Relaxed structures: Pd3Ni

One point defect at a time was put into Pd3Ni: Pd vacancy (next to 12 Pd); Pd vacancy (next to 4 Ni and 8 Pd); Ni-on-Pd antisite (next to 4 Ni and 8 Pd). The perfect cell has 32 atoms. Its lattice was held, and the atoms relaxed.

Pd3Ni (P4/mmm), spin-polarized, relaxed in r2SCAN:
{"group": "P4/mmm", "cell": {"a": 2.749, "c": 7.384}, "sites": [["Ni", "1a", 0, 0, 0], ["Pd", "1b", 0, 0, 0.5], ["Pd", "2h", 0.5, 0.5, 0.2277]]}

Pd3Ni (P4/mmm), spin-polarized, relaxed in PBEsol:
{"group": "P4/mmm", "cell": {"a": 2.716, "c": 7.38}, "sites": [["Ni", "1a", 0, 0, 0], ["Pd", "1b", 0, 0, 0.5], ["Pd", "2h", 0.5, 0.5, 0.23]]}

A neutral Pd vacancy (next to 12 Pd) in Pd3Ni (P4/mmm), 32-atom cell, spin-polarized, relaxed in r2SCAN:
{"group": "I4/mmm", "cell": {"a": 7.775, "c": 14.768}, "sites": [["Ni", "4d", 0, 0.5, 0.25], ["Ni", "4e", 0, 0, 0.2505], ["Ni", "8f", 0.25, 0.25, 0.25], ["Pd", "2b", 0, 0, 0.5], ["Pd", "4c", 0, 0.5, 0], ["Pd", "8h", 0.2474, 0.2474, 0], ["Pd", "16n", 0, 0.2475, 0.134], ["Pd", "16n", 0, 0.2509, 0.3641]]}

A neutral Pd vacancy (next to 12 Pd) in Pd3Ni (P4/mmm), 32-atom cell, spin-polarized, relaxed in PBEsol:
{"group": "I4/mmm", "cell": {"a": 7.682, "c": 14.759}, "sites": [["Ni", "4d", 0, 0.5, 0.25], ["Ni", "4e", 0, 0, 0.2502], ["Ni", "8f", 0.25, 0.25, 0.25], ["Pd", "2b", 0, 0, 0.5], ["Pd", "4c", 0, 0.5, 0], ["Pd", "8h", 0.2463, 0.2463, 0], ["Pd", "16n", 0, 0.2474, 0.1333], ["Pd", "16n", 0, 0.2509, 0.3658]]}

A neutral Pd vacancy (next to 4 Ni and 8 Pd) in Pd3Ni (P4/mmm), 32-atom cell, spin-polarized, relaxed in r2SCAN:
{"group": "I4mm", "cell": {"a": 7.775, "c": 14.768}, "sites": [["Ni", "8d", 0, 0.2429, 0.0022], ["Ni", "8d", 0, 0.2491, 0.5007], ["Pd", "2a", 0, 0, 0.3861], ["Pd", "2a", 0, 0, 0.6178], ["Pd", "2a", 0, 0, 0.8859], ["Pd", "4b", 0, 0.5, 0.1122], ["Pd", "4b", 0, 0.5, 0.384], ["Pd", "8c", 0.2463, 0.2463, 0.1145], ["Pd", "8c", 0.25, 0.25, 0.8859], ["Pd", "8d", 0, 0.2458, 0.2478], ["Pd", "8d", 0, 0.2522, 0.7497]]}

A neutral Pd vacancy (next to 4 Ni and 8 Pd) in Pd3Ni (P4/mmm), 32-atom cell, spin-polarized, relaxed in PBEsol:
{"group": "I4mm", "cell": {"a": 7.682, "c": 14.759}, "sites": [["Ni", "8d", 0, 0.2393, 0.0018], ["Ni", "8d", 0, 0.2487, 0.5011], ["Pd", "2a", 0, 0, 0.3841], ["Pd", "2a", 0, 0, 0.6165], ["Pd", "2a", 0, 0, 0.8821], ["Pd", "4b", 0, 0.5, 0.1134], ["Pd", "4b", 0, 0.5, 0.3864], ["Pd", "8c", 0.2455, 0.2455, 0.1152], ["Pd", "8c", 0.2499, 0.2499, 0.3851], ["Pd", "8d", 0, 0.2468, 0.2481], ["Pd", "8d", 0, 0.2526, 0.7494]]}

A neutral Ni-on-Pd antisite (next to 4 Ni and 8 Pd) in Pd3Ni (P4/mmm), 32-atom cell, spin-polarized, relaxed in r2SCAN:
{"group": "I4mm", "cell": {"a": 7.775, "c": 14.768}, "sites": [["Ni", "2a", 0, 0, 0.1193], ["Ni", "8d", 0, 0.2428, 0.0009], ["Ni", "8d", 0, 0.2488, 0.5007], ["Pd", "2a", 0, 0, 0.3866], ["Pd", "2a", 0, 0, 0.6173], ["Pd", "2a", 0, 0, 0.8845], ["Pd", "4b", 0, 0.5, 0.1116], ["Pd", "4b", 0, 0.5, 0.3846], ["Pd", "8c", 0.2461, 0.2461, 0.1147], ["Pd", "8c", 0.2497, 0.2497, 0.3857], ["Pd", "8d", 0, 0.2477, 0.2486], ["Pd", "8d", 0, 0.2517, 0.7494]]}

A neutral Ni-on-Pd antisite (next to 4 Ni and 8 Pd) in Pd3Ni (P4/mmm), 32-atom cell, spin-polarized, relaxed in PBEsol:
{"group": "I4mm", "cell": {"a": 7.682, "c": 14.759}, "sites": [["Ni", "2a", 0, 0, 0.1162], ["Ni", "8d", 0, 0.2418, 0.0013], ["Ni", "8d", 0, 0.249, 0.5007], ["Pd", "2a", 0, 0, 0.3848], ["Pd", "2a", 0, 0, 0.6159], ["Pd", "2a", 0, 0, 0.8823], ["Pd", "4b", 0, 0.5, 0.1137], ["Pd", "4b", 0, 0.5, 0.3863], ["Pd", "8c", 0.2465, 0.2465, 0.1151], ["Pd", "8c", 0.2499, 0.2499, 0.385], ["Pd", "8d", 0, 0.2478, 0.2487], ["Pd", "8d", 0, 0.2517, 0.7494]]}
